Relaxed structures from a DFT study of the hcp Ru(0001) / C49 HfSi2(001) junction

They can include metastable forms and reference structures, such as a clean host or a free molecule. Learned potentials proposed many of the starting structures, and made any amorphous part.

The stack (Hf28Ru85Si56), relaxed in r2SCAN under constraints:
169
Lattice="7.2334 0 0 -0.2555 14.8187 0 0 0 35" pbc="T T F"
Ru 3.116 0.581 6.5
Ru 0.548 1.453 6.5
Ru 5.213 2.324 6.5
Ru 2.645 3.196 6.5
Ru 0.077 4.068 6.5
Ru 4.743 4.939 6.5
Ru 2.175 5.811 6.5
Ru 6.84 6.683 6.5
Ru 4.272 7.554 6.5
Ru 1.704 8.426 6.5
Ru 6.37 9.298 6.5
Ru 3.802 10.169 6.5
Ru 1.234 11.041 6.5
Ru 5.899 11.913 6.5
Ru 3.331 12.785 6.5
Ru 0.763 13.656 6.5
Ru 5.428 14.528 6.5
Ru 7.228 0 8.634
Ru 4.66 0.872 8.634
Ru 2.092 1.744 8.634
Ru 6.757 2.615 8.634
Ru 4.189 3.487 8.634
Ru 1.621 4.359 8.634
Ru 6.287 5.23 8.634
Ru 3.719 6.102 8.634
Ru 1.151 6.974 8.634
Ru 5.816 7.845 8.634
Ru 3.248 8.717 8.634
Ru 0.68 9.589 8.634
Ru 5.345 10.46 8.634
Ru 2.777 11.332 8.634
Ru 0.209 12.204 8.634
Ru 4.875 13.076 8.634
Ru 2.307 13.947 8.634
Ru 5.893 11.91 10.748
Ru 3.129 0.583 10.766
Ru 0.56 1.441 10.774
Ru 5.212 2.324 10.759
Ru 2.659 3.182 10.764
Ru 0.077 4.062 10.751
Ru 4.74 4.939 10.76
Ru 2.187 5.817 10.756
Ru 6.85 6.7 10.76
Ru 4.271 7.565 10.802
Ru 1.717 8.427 10.773
Ru 6.369 9.291 10.766
Ru 3.795 10.163 10.768
Ru 1.246 11.023 10.756
Ru 3.322 12.779 10.764
Ru 0.774 13.671 10.752
Ru 5.44 14.545 10.78
Ru 1.642 4.341 12.848
Ru 6.303 5.266 12.834
Ru 0.236 12.205 12.802
Ru 4.866 13.114 12.825
Ru 7.217 0.005 12.929
Ru 4.696 0.859 12.932
Ru 2.097 1.735 12.926
Ru 6.759 2.579 12.86
Ru 4.189 3.497 12.905
Ru 3.727 6.118 12.897
Ru 1.188 6.988 12.903
Ru 5.802 7.852 12.923
Ru 0.665 9.564 12.915
Ru 5.331 10.443 12.87
Ru 2.769 11.322 12.912
Ru 2.336 13.959 12.917
Ru 3.259 8.702 12.99
Ru 0.085 4.064 14.805
Ru 5.936 11.983 14.785
Ru 3.195 0.576 15.027
Ru 5.245 2.358 14.984
Ru 4.847 5.018 14.961
Ru 2.173 5.754 14.977
Ru 6.89 6.639 15.001
Ru 3.835 10.226 15.036
Ru 1.127 11.027 15.001
Ru 3.39 12.817 15.032
Ru 0.816 13.59 14.953
Ru 2.644 3.196 15.068
Ru 1.684 8.422 15.075
Ru 6.319 9.369 15.05
Ru 0.604 1.498 15.225
Ru 4.149 7.581 15.636
Ru 5.548 14.554 15.733
Si 2.286 1.759 17.041
Si 5.72 6.334 17.01
Si 2.173 6.883 16.998
Si 0.512 9.488 17.026
Si 6.093 1.885 17.141
Si 3.652 14.101 17.055
Si 0.407 14.41 17.07
Si 4.106 9.42 17.246
Hf 4.067 4.051 17.263
Hf 0.638 4.193 17.271
Hf 2.23 11.708 17.281
Hf 5.771 11.659 17.264
Si 5.924 4.989 18.978
Si 2.349 5.159 18.974
Hf 0.446 7.333 19.024
Hf 4.102 7.329 19.018
Si 2.248 9.489 18.98
Si 5.89 9.462 18.965
Si 0.361 12.537 18.984
Si 3.983 12.52 19.038
Si 4.175 1.995 19.051
Si 0.553 2.053 19.055
Hf 5.733 14.711 19.064
Hf 2.114 14.74 19.167
Si 5.895 6.507 20.842
Si 2.281 6.566 20.847
Si 0.434 9.457 20.838
Si 4.053 9.461 20.832
Si 5.974 2.047 20.85
Si 2.363 2.067 20.867
Hf 0.529 4.215 20.851
Hf 4.132 4.198 20.858
Hf 2.191 11.614 20.856
Hf 5.822 11.605 20.861
Si 0.313 13.922 20.896
Si 3.967 13.931 20.909
Si 0.556 2.062 22.695
Si 4.173 2.06 22.7
Si 2.319 5.004 22.684
Si 5.936 4.983 22.686
Hf 0.461 7.32 22.669
Hf 4.084 7.323 22.675
Si 2.241 9.466 22.675
Si 5.86 9.461 22.676
Si 0.378 12.379 22.704
Si 4.001 12.375 22.702
Hf 2.138 14.736 22.688
Hf 5.754 14.738 22.703
Si 2.36 2.046 24.52
Si 5.976 2.046 24.52
Hf 0.521 4.171 24.52
Hf 4.137 4.171 24.52
Si 2.278 6.523 24.52
Si 5.895 6.523 24.52
Si 0.423 9.455 24.52
Si 4.04 9.455 24.52
Hf 2.201 11.58 24.52
Hf 5.818 11.58 24.52
Si 0.342 13.933 24.52
Si 3.959 13.933 24.52
Si 0.558 2.045 26.34
Si 4.174 2.045 26.34
Si 2.32 4.977 26.34
Si 5.936 4.977 26.34
Hf 0.461 7.33 26.34
Hf 4.077 7.33 26.34
Si 2.238 9.454 26.34
Si 5.855 9.454 26.34
Si 0.383 12.386 26.34
Si 4 12.386 26.34
Hf 2.141 14.739 26.34
Hf 5.758 14.739 26.34
Si 2.36 2.046 28.16
Si 5.976 2.046 28.16
Hf 0.521 4.171 28.16
Hf 4.137 4.171 28.16
Si 2.278 6.523 28.16
Si 5.895 6.523 28.16
Si 0.423 9.455 28.16
Si 4.04 9.455 28.16
Hf 2.201 11.58 28.16
Hf 5.818 11.58 28.16
Si 0.342 13.933 28.16
Si 3.959 13.933 28.16

The stack (Hf28Ru85Si56), relaxed in r2SCAN under constraints:
169
Lattice="7.2334 0 0 -0.2555 14.8187 0 0 0 35" pbc="T T F"
Ru 3.116 0.581 6.5
Ru 0.548 1.453 6.5
Ru 5.213 2.324 6.5
Ru 2.645 3.196 6.5
Ru 0.077 4.068 6.5
Ru 4.743 4.939 6.5
Ru 2.175 5.811 6.5
Ru 6.84 6.683 6.5
Ru 4.272 7.554 6.5
Ru 1.704 8.426 6.5
Ru 6.37 9.298 6.5
Ru 3.802 10.169 6.5
Ru 1.234 11.041 6.5
Ru 5.899 11.913 6.5
Ru 3.331 12.785 6.5
Ru 0.763 13.656 6.5
Ru 5.428 14.528 6.5
Ru 7.228 0 8.634
Ru 4.66 0.872 8.634
Ru 2.092 1.744 8.634
Ru 6.757 2.615 8.634
Ru 4.189 3.487 8.634
Ru 1.621 4.359 8.634
Ru 6.287 5.23 8.634
Ru 3.719 6.102 8.634
Ru 1.151 6.974 8.634
Ru 5.816 7.845 8.634
Ru 3.248 8.717 8.634
Ru 0.68 9.589 8.634
Ru 5.345 10.46 8.634
Ru 2.777 11.332 8.634
Ru 0.209 12.204 8.634
Ru 4.875 13.076 8.634
Ru 2.307 13.947 8.634
Ru 3.109 0.578 10.747
Ru 0.539 1.447 10.764
Ru 5.223 2.34 10.752
Ru 2.656 3.213 10.781
Ru 0.09 4.069 10.766
Ru 4.754 4.928 10.774
Ru 2.172 5.81 10.759
Ru 6.853 6.668 10.763
Ru 4.27 7.549 10.751
Ru 1.7 8.426 10.76
Ru 6.381 9.305 10.755
Ru 3.811 10.188 10.761
Ru 1.231 11.053 10.802
Ru 5.911 11.914 10.773
Ru 3.33 12.778 10.766
Ru 0.755 13.65 10.768
Ru 5.439 14.509 10.756
Ru 4.684 0.874 12.801
Ru 2.081 1.782 12.826
Ru 5.835 7.828 12.845
Ru 3.262 8.754 12.834
Ru 6.784 2.628 12.917
Ru 4.177 3.492 12.928
Ru 1.654 4.346 12.937
Ru 6.29 5.221 12.926
Ru 3.718 6.066 12.859
Ru 1.148 6.985 12.905
Ru 0.687 9.605 12.897
Ru 5.381 10.475 12.904
Ru 2.761 11.339 12.924
Ru 4.859 13.051 12.917
Ru 2.29 13.931 12.87
Ru 6.961 14.809 12.912
Ru 0.217 12.189 12.994
Ru 3.151 0.653 14.786
Ru 4.28 7.551 14.802
Ru 0.603 1.485 15.033
Ru 5.264 2.259 14.953
Ru 0.15 4.064 15.031
Ru 2.204 5.848 14.985
Ru 1.807 8.505 14.962
Ru 6.366 9.24 14.976
Ru 3.85 10.125 15.005
Ru 3.278 12.857 15.046
Ru 0.793 13.715 15.037
Ru 5.321 14.516 14.997
Ru 6.834 6.684 15.066
Ru 5.873 11.909 15.081
Ru 4.793 4.988 15.224
Ru 1.106 11.072 15.633
Ru 2.757 3.225 15.73
Si 6.47 5.256 17.043
Si 2.672 9.828 17.011
Si 6.369 10.354 17.003
Si 4.692 12.988 17.027
Si 0.866 2.765 17.057
Si 4.847 3.079 17.068
Si 3.041 5.371 17.143
Si 1.045 12.91 17.247
Hf 2.968 0.332 17.264
Hf 6.667 0.382 17.282
Hf 1.013 7.548 17.263
Hf 4.814 7.682 17.271
Si 1.185 1.192 19.039
Si 4.795 1.207 18.982
Si 1.12 5.486 19.045
Si 2.87 8.482 18.977
Si 6.526 8.649 18.972
Hf 1.05 10.819 19.017
Hf 4.626 10.825 19.016
Si 2.835 12.955 18.961
Si 6.426 12.98 18.977
Hf 2.936 3.383 19.063
Si 4.733 5.542 19.053
Hf 6.55 3.412 19.165
Si 2.919 5.539 20.848
Hf 4.707 7.705 20.849
Si 2.842 9.999 20.839
Si 6.459 10.058 20.843
Si 4.611 12.947 20.835
Si 0.999 12.952 20.83
Hf 3.023 0.277 20.859
Hf 6.624 0.286 20.854
Si 1.167 2.606 20.907
Si 4.748 2.593 20.893
Si 6.543 5.557 20.864
Hf 1.077 7.69 20.855
Si 1.201 1.048 22.698
Si 4.811 1.052 22.701
Hf 2.955 3.41 22.7
Hf 6.571 3.408 22.686
Si 1.118 5.552 22.696
Si 4.734 5.553 22.691
Si 2.881 8.475 22.683
Si 6.497 8.496 22.68
Hf 1.029 10.813 22.672
Hf 4.639 10.812 22.666
Si 2.804 12.952 22.673
Si 6.419 12.956 22.672
Hf 3.017 0.253 24.516
Hf 6.634 0.253 24.516
Si 1.158 2.605 24.516
Si 4.775 2.605 24.516
Si 2.92 5.537 24.516
Si 6.537 5.537 24.516
Hf 1.081 7.662 24.516
Hf 4.698 7.662 24.516
Si 2.839 10.015 24.516
Si 6.455 10.015 24.516
Si 0.984 12.947 24.516
Si 4.601 12.947 24.516
Si 1.199 1.059 26.336
Si 4.816 1.059 26.336
Hf 2.957 3.412 26.336
Hf 6.574 3.412 26.336
Si 1.118 5.536 26.336
Si 4.735 5.536 26.336
Si 2.88 8.468 26.336
Si 6.497 8.468 26.336
Hf 1.021 10.821 26.336
Hf 4.638 10.821 26.336
Si 2.799 12.945 26.336
Si 6.415 12.945 26.336
Hf 3.017 0.253 28.156
Hf 6.634 0.253 28.156
Si 1.158 2.605 28.156
Si 4.775 2.605 28.156
Si 2.92 5.537 28.156
Si 6.537 5.537 28.156
Hf 1.081 7.662 28.156
Hf 4.698 7.662 28.156
Si 2.839 10.015 28.156
Si 6.455 10.015 28.156
Si 0.984 12.947 28.156
Si 4.601 12.947 28.156

The stack (Hf29Ru85Si58), relaxed in r2SCAN under constraints:
172
Lattice="7.2334 0 0 -0.2555 14.8187 0 0 0 35" pbc="T T F"
Ru 3.116 0.581 6.5
Ru 0.548 1.453 6.5
Ru 5.213 2.324 6.5
Ru 2.645 3.196 6.5
Ru 0.077 4.068 6.5
Ru 4.743 4.939 6.5
Ru 2.175 5.811 6.5
Ru 6.84 6.683 6.5
Ru 4.272 7.554 6.5
Ru 1.704 8.426 6.5
Ru 6.37 9.298 6.5
Ru 3.802 10.169 6.5
Ru 1.234 11.041 6.5
Ru 5.899 11.913 6.5
Ru 3.331 12.785 6.5
Ru 0.763 13.656 6.5
Ru 5.428 14.528 6.5
Ru 7.228 0 8.634
Ru 4.66 0.872 8.634
Ru 2.092 1.744 8.634
Ru 6.757 2.615 8.634
Ru 4.189 3.487 8.634
Ru 1.621 4.359 8.634
Ru 6.287 5.23 8.634
Ru 3.719 6.102 8.634
Ru 1.151 6.974 8.634
Ru 5.816 7.845 8.634
Ru 3.248 8.717 8.634
Ru 0.68 9.589 8.634
Ru 5.345 10.46 8.634
Ru 2.777 11.332 8.634
Ru 0.209 12.204 8.634
Ru 4.875 13.076 8.634
Ru 2.307 13.947 8.634
Ru 3.123 0.582 10.766
Ru 0.552 1.46 10.758
Ru 5.221 2.329 10.774
Ru 2.656 3.201 10.764
Ru 0.076 4.069 10.771
Ru 4.753 4.928 10.755
Ru 2.17 5.802 10.766
Ru 6.841 6.671 10.753
Ru 4.272 7.552 10.752
Ru 1.702 8.427 10.755
Ru 6.368 9.305 10.757
Ru 3.809 10.184 10.762
Ru 1.238 11.049 10.764
Ru 5.905 11.914 10.76
Ru 3.327 12.784 10.762
Ru 0.765 13.651 10.77
Ru 5.428 14.528 10.765
Ru 3.259 8.762 12.835
Ru 0.002 0.003 12.874
Ru 4.68 0.889 12.9
Ru 2.102 1.753 12.875
Ru 6.763 2.632 12.912
Ru 4.206 3.483 12.936
Ru 1.627 4.357 12.912
Ru 6.285 5.228 12.936
Ru 3.724 6.07 12.856
Ru 1.138 6.967 12.872
Ru 5.846 7.841 12.858
Ru 0.675 9.605 12.863
Ru 5.341 10.468 12.897
Ru 2.776 11.319 12.937
Ru 0.209 12.185 12.922
Ru 4.867 13.045 12.897
Ru 2.307 13.952 12.878
Ru 4.236 7.565 14.864
Ru 1.737 8.415 14.905
Ru 3.102 0.598 15.021
Ru 0.57 1.469 15.002
Ru 4.716 4.965 15.038
Ru 2.212 5.852 14.991
Ru 6.376 9.278 14.992
Ru 3.316 12.789 14.983
Ru 0.775 13.614 15.027
Ru 5.439 14.465 14.983
Ru 2.679 3.248 15.114
Ru 0.136 4.14 15.087
Ru 6.855 6.688 15.052
Ru 1.253 10.983 15.095
Ru 5.907 11.899 15.065
Ru 5.251 2.367 15.201
Ru 3.829 10.223 15.227
Si 4.681 0.647 16.819
Si 2.929 7.383 16.836
Si 5.398 7.72 16.825
Si 6.854 14.756 16.834
Si 2.064 1.814 16.961
Si 7.006 2.653 16.974
Si 2.207 14.2 16.96
Si 5.627 10.29 17.072
Hf 0.561 8.584 17.229
Si 4.277 3.045 17.322
Si 2.563 10.351 17.28
Hf 2.208 4.788 17.459
Hf 6.051 5.13 17.473
Hf 0.458 12.184 17.492
Hf 4.222 12.479 17.523
Si 4.122 6.018 19.095
Si 0.588 6.159 19.129
Hf 0.743 0.824 19.206
Si 2.281 13.282 19.212
Si 5.962 13.445 19.191
Si 6.031 2.945 19.273
Si 4.153 10.359 19.288
Hf 4.272 0.763 19.383
Si 2.519 2.908 19.379
Hf 2.432 8.206 19.433
Si 0.522 10.257 19.414
Hf 5.897 8.165 19.451
Si 0.63 2.939 21.049
Hf 6.026 5.083 21.049
Si 4.262 2.934 21.12
Hf 2.396 5.087 21.073
Si 4.162 7.297 21.135
Si 5.926 10.338 21.116
Si 2.341 10.353 21.124
Hf 0.476 12.468 21.078
Hf 4.113 12.504 21.101
Si 2.215 14.759 21.095
Si 5.9 14.801 21.083
Si 0.563 7.368 21.15
Hf 0.684 0.791 22.921
Hf 4.3 0.788 22.906
Si 2.453 2.931 22.932
Si 6.084 2.934 22.929
Si 0.591 5.835 22.939
Si 4.216 5.806 22.945
Hf 2.366 8.188 22.947
Hf 5.967 8.184 22.945
Si 2.278 13.25 22.935
Si 5.906 13.279 22.933
Si 0.522 10.329 22.951
Si 4.136 10.341 22.958
Si 0.641 2.915 24.765
Si 4.258 2.915 24.765
Hf 2.419 5.039 24.765
Hf 6.035 5.039 24.765
Si 0.56 7.392 24.765
Si 4.176 7.392 24.765
Si 2.321 10.324 24.765
Si 5.938 10.324 24.765
Hf 0.483 12.449 24.765
Hf 4.099 12.449 24.765
Si 2.24 14.801 24.765
Si 5.857 14.801 24.765
Hf 0.678 0.789 26.585
Hf 4.295 0.789 26.585
Si 2.456 2.913 26.585
Si 6.072 2.913 26.585
Si 0.601 5.845 26.585
Si 4.218 5.845 26.585
Hf 2.359 8.198 26.585
Hf 5.975 8.198 26.585
Si 0.52 10.323 26.585
Si 4.136 10.323 26.585
Si 2.281 13.255 26.585
Si 5.898 13.255 26.585
Si 0.641 2.915 28.405
Si 4.258 2.915 28.405
Hf 2.419 5.039 28.405
Hf 6.035 5.039 28.405
Si 0.56 7.392 28.405
Si 4.176 7.392 28.405
Si 2.321 10.324 28.405
Si 5.938 10.324 28.405
Hf 0.483 12.449 28.405
Hf 4.099 12.449 28.405
Si 2.24 14.801 28.405
Si 5.857 14.801 28.405

The stack (Hf28Ru84Si56), relaxed in r2SCAN under constraints:
168
Lattice="7.2334 0 0 -0.2555 14.8187 0 0 0 35" pbc="T T F"
Ru 3.116 0.581 6.5
Ru 0.548 1.453 6.5
Ru 5.213 2.324 6.5
Ru 2.645 3.196 6.5
Ru 0.077 4.068 6.5
Ru 4.743 4.939 6.5
Ru 2.175 5.811 6.5
Ru 6.84 6.683 6.5
Ru 4.272 7.554 6.5
Ru 1.704 8.426 6.5
Ru 6.37 9.298 6.5
Ru 3.802 10.169 6.5
Ru 1.234 11.041 6.5
Ru 5.899 11.913 6.5
Ru 3.331 12.785 6.5
Ru 0.763 13.656 6.5
Ru 5.428 14.528 6.5
Ru 7.228 0 8.634
Ru 4.66 0.872 8.634
Ru 2.092 1.744 8.634
Ru 6.757 2.615 8.634
Ru 4.189 3.487 8.634
Ru 1.621 4.359 8.634
Ru 6.287 5.23 8.634
Ru 3.719 6.102 8.634
Ru 1.151 6.974 8.634
Ru 5.816 7.845 8.634
Ru 3.248 8.717 8.634
Ru 0.68 9.589 8.634
Ru 5.345 10.46 8.634
Ru 2.777 11.332 8.634
Ru 0.209 12.204 8.634
Ru 4.875 13.076 8.634
Ru 2.307 13.947 8.634
Ru 3.114 0.573 10.744
Ru 0.544 1.452 10.747
Ru 5.219 2.33 10.745
Ru 2.653 3.221 10.75
Ru 0.072 4.082 10.789
Ru 4.752 4.952 10.765
Ru 2.164 5.813 10.764
Ru 6.833 6.682 10.769
Ru 4.267 7.55 10.765
Ru 1.696 8.425 10.756
Ru 6.388 9.301 10.785
Ru 3.805 10.171 10.762
Ru 1.243 11.046 10.789
Ru 5.914 11.913 10.762
Ru 3.342 12.767 10.775
Ru 0.763 13.647 10.758
Ru 5.44 14.517 10.753
Ru 4.669 0.856 12.836
Ru 2.106 1.782 12.815
Ru 3.194 8.711 12.848
Ru 2.313 13.92 12.848
Ru 7.228 0.011 12.879
Ru 6.755 2.633 12.869
Ru 4.223 3.508 12.879
Ru 1.589 4.372 12.894
Ru 3.687 6.084 12.915
Ru 1.146 7.014 12.894
Ru 5.801 7.843 12.894
Ru 0.767 9.59 12.901
Ru 5.376 10.477 12.894
Ru 4.896 13.07 12.907
Ru 6.287 5.209 12.957
Ru 2.781 11.321 12.952
Ru 0.236 12.18 12.959
Ru 3.104 0.599 14.81
Ru 0.641 1.539 14.923
Ru 5.202 2.274 14.947
Ru 3.891 10.071 14.948
Ru 2.678 3.195 14.952
Ru 2.101 5.859 15.018
Ru 6.827 6.738 14.985
Ru 4.12 7.534 14.976
Ru 6.476 9.305 14.967
Ru 5.951 11.88 15.026
Ru 0.787 13.719 14.954
Ru 5.443 14.552 15.039
Ru 4.738 4.936 15.051
Ru 3.403 12.834 15.155
Ru -0.019 4.1 15.593
Ru 1.354 11.125 15.561
Hf 1.679 8.357 16.655
Si 3.579 6.046 16.943
Si 1.566 2.858 16.965
Si 5.289 3.398 16.968
Si 6.817 10.572 16.984
Si 3.434 10.991 16.981
Si 5.084 13.16 17.01
Si 0.035 5.987 17.141
Si 1.7 13.237 17.067
Hf 7.154 0.592 17.231
Hf 3.753 0.753 17.24
Hf 5.328 8.25 17.186
Si 1.781 6.101 18.835
Si 3.389 9.057 18.816
Si 1.792 1.532 18.919
Si 5.456 1.74 18.919
Hf -0.017 3.923 18.939
Hf 3.529 3.916 18.935
Si 5.357 6.048 18.892
Si -0.062 8.992 18.879
Hf 1.593 11.25 18.979
Si -0.22 13.342 18.974
Si 3.397 13.413 18.98
Hf 5.217 11.267 19.055
Si -0.078 6.035 20.742
Si 3.536 6.028 20.742
Hf 5.288 8.173 20.72
Hf -0.001 0.747 20.781
Hf 3.631 0.765 20.774
Si 1.761 3.071 20.758
Si 5.379 3.152 20.767
Hf 1.695 8.161 20.778
Si -0.168 10.442 20.785
Si 3.41 10.442 20.773
Si 1.581 13.413 20.771
Si 5.206 13.418 20.777
Si 1.802 1.54 22.595
Si 5.418 1.569 22.591
Hf -0.05 3.888 22.585
Hf 3.559 3.885 22.577
Si 1.726 6.023 22.582
Si 5.342 6.034 22.579
Si -0.138 8.925 22.6
Si 3.481 8.932 22.604
Hf 1.619 11.279 22.599
Hf 5.237 11.278 22.586
Si -0.217 13.422 22.607
Si 3.399 13.423 22.601
Hf 0.001 0.726 24.423
Hf 3.618 0.726 24.423
Si 1.759 3.079 24.423
Si 5.376 3.079 24.423
Si -0.096 6.011 24.423
Si 3.521 6.011 24.423
Hf 1.682 8.136 24.423
Hf 5.299 8.136 24.423
Si -0.177 10.488 24.423
Si 3.44 10.488 24.423
Si 1.585 13.42 24.423
Si 5.202 13.42 24.423
Si 1.8 1.533 26.243
Si 5.417 1.533 26.243
Hf -0.059 3.885 26.243
Hf 3.558 3.885 26.243
Si 1.719 6.01 26.243
Si 5.336 6.01 26.243
Si -0.136 8.942 26.243
Si 3.481 8.942 26.243
Hf 1.622 11.295 26.243
Hf 5.239 11.295 26.243
Si -0.217 13.419 26.243
Si 3.4 13.419 26.243
Hf 0.001 0.726 28.063
Hf 3.618 0.726 28.063
Si 1.759 3.079 28.063
Si 5.376 3.079 28.063
Si -0.096 6.011 28.063
Si 3.521 6.011 28.063
Hf 1.682 8.136 28.063
Hf 5.299 8.136 28.063
Si -0.177 10.488 28.063
Si 3.44 10.488 28.063
Si 1.585 13.42 28.063
Si 5.202 13.42 28.063

The stack (Hf28Ru85Si56), relaxed in r2SCAN under constraints:
169
Lattice="7.2334 0 0 -0.2555 14.8187 0 0 0 35" pbc="T T F"
Ru 3.116 0.581 6.5
Ru 0.548 1.453 6.5
Ru 5.213 2.324 6.5
Ru 2.645 3.196 6.5
Ru 0.077 4.068 6.5
Ru 4.743 4.939 6.5
Ru 2.175 5.811 6.5
Ru 6.84 6.683 6.5
Ru 4.272 7.554 6.5
Ru 1.704 8.426 6.5
Ru 6.37 9.298 6.5
Ru 3.802 10.169 6.5
Ru 1.234 11.041 6.5
Ru 5.899 11.913 6.5
Ru 3.331 12.785 6.5
Ru 0.763 13.656 6.5
Ru 5.428 14.528 6.5
Ru 7.228 0 8.634
Ru 4.66 0.872 8.634
Ru 2.092 1.744 8.634
Ru 6.757 2.615 8.634
Ru 4.189 3.487 8.634
Ru 1.621 4.359 8.634
Ru 6.287 5.23 8.634
Ru 3.719 6.102 8.634
Ru 1.151 6.974 8.634
Ru 5.816 7.845 8.634
Ru 3.248 8.717 8.634
Ru 0.68 9.589 8.634
Ru 5.345 10.46 8.634
Ru 2.777 11.332 8.634
Ru 0.209 12.204 8.634
Ru 4.875 13.076 8.634
Ru 2.307 13.947 8.634
Ru 3.125 0.583 10.764
Ru 0.556 1.459 10.765
Ru 5.213 2.331 10.779
Ru 2.65 3.202 10.767
Ru 0.083 4.07 10.774
Ru 4.741 4.941 10.768
Ru 2.179 5.808 10.755
Ru 6.834 6.69 10.753
Ru 4.269 7.554 10.775
Ru 1.716 8.431 10.761
Ru 6.375 9.303 10.777
Ru 3.805 10.17 10.768
Ru 1.239 11.038 10.76
Ru 5.902 11.916 10.766
Ru 3.334 12.78 10.765
Ru 0.764 13.657 10.752
Ru 5.438 14.538 10.76
Ru 0.001 0.007 12.882
Ru 4.683 0.859 12.897
Ru 2.115 1.761 12.897
Ru 6.762 2.62 12.919
Ru 4.203 3.514 12.909
Ru 1.633 4.353 12.929
Ru 6.283 5.262 12.877
Ru 3.692 6.101 12.909
Ru 1.152 6.98 12.853
Ru 5.788 7.864 12.889
Ru 3.27 8.707 12.928
Ru 0.695 9.582 12.914
Ru 5.369 10.479 12.899
Ru 2.773 11.33 12.906
Ru 0.225 12.193 12.886
Ru 4.885 13.107 12.863
Ru 2.29 13.937 12.895
Ru 6.858 6.761 14.921
Ru 5.908 11.957 14.948
Ru 3.141 0.611 14.967
Ru 0.584 1.496 15.008
Ru 5.235 2.295 15.011
Ru 0.021 4.094 14.999
Ru 2.085 5.812 15.014
Ru 1.734 8.386 14.97
Ru 3.866 10.144 14.986
Ru 3.357 12.782 15.018
Ru 0.716 13.644 14.979
Ru 2.686 3.166 15.062
Ru 4.768 4.99 15.056
Ru 4.271 7.579 15.143
Ru 6.391 9.332 15.084
Ru 1.197 11.005 15.079
Ru 5.507 14.604 15.101
Si 2.15 13.961 16.754
Si 6.619 5.663 16.935
Si 3.342 5.989 16.935
Si 4.787 13.259 16.958
Si 6.569 1.475 17.058
Si 4.757 9.043 17.064
Si 1.002 9.089 17.083
Si 3.073 1.557 17.178
Hf 1.288 3.663 17.321
Hf 2.853 11.183 17.296
Hf 4.856 3.616 17.352
Hf 6.583 11.167 17.355
Hf 1.196 6.814 18.886
Si 2.955 8.978 18.949
Si 1.294 1.512 19.001
Si 4.883 1.519 19.033
Si 6.683 4.525 19.021
Si 3.057 4.623 19.002
Hf 4.826 6.849 18.992
Si 6.585 8.962 18.96
Si 4.708 11.959 19.024
Si 1.103 12.125 19.019
Hf 6.448 14.241 19.008
Hf 2.923 14.229 19.199
Si 6.705 1.549 20.84
Hf 4.865 3.717 20.848
Si 3.007 6.105 20.815
Si 6.647 6.066 20.81
Si 1.151 8.947 20.789
Si 4.753 8.97 20.812
Si 3.078 1.58 20.854
Hf 1.258 3.71 20.855
Hf 2.912 11.117 20.855
Hf 6.553 11.102 20.85
Si 4.732 13.411 20.894
Si 1.046 13.466 20.887
Hf 4.814 6.84 22.648
Si 1.289 1.571 22.68
Si 4.912 1.572 22.675
Si 3.052 4.532 22.664
Si 6.672 4.515 22.667
Hf 1.198 6.838 22.652
Si 2.971 8.975 22.66
Si 6.59 8.968 22.659
Si 1.111 11.907 22.692
Si 4.737 11.876 22.692
Hf 2.878 14.246 22.67
Hf 6.493 14.25 22.689
Si 3.096 1.563 24.504
Si 6.712 1.563 24.504
Hf 1.257 3.687 24.504
Hf 4.874 3.687 24.504
Si 3.014 6.04 24.504
Si 6.631 6.04 24.504
Si 1.16 8.972 24.504
Si 4.776 8.972 24.504
Hf 2.937 11.096 24.504
Hf 6.554 11.096 24.504
Si 1.078 13.449 24.504
Si 4.695 13.449 24.504
Si 1.294 1.561 26.324
Si 4.911 1.561 26.324
Si 3.056 4.493 26.324
Si 6.672 4.493 26.324
Hf 1.197 6.846 26.324
Hf 4.813 6.846 26.324
Si 2.974 8.971 26.324
Si 6.591 8.971 26.324
Si 1.12 11.903 26.324
Si 4.736 11.903 26.324
Hf 2.877 14.255 26.324
Hf 6.494 14.255 26.324
Si 3.096 1.563 28.144
Si 6.712 1.563 28.144
Hf 1.257 3.687 28.144
Hf 4.874 3.687 28.144
Si 3.014 6.04 28.144
Si 6.631 6.04 28.144
Si 1.16 8.972 28.144
Si 4.776 8.972 28.144
Hf 2.937 11.096 28.144
Hf 6.554 11.096 28.144
Si 1.078 13.449 28.144
Si 4.695 13.449 28.144
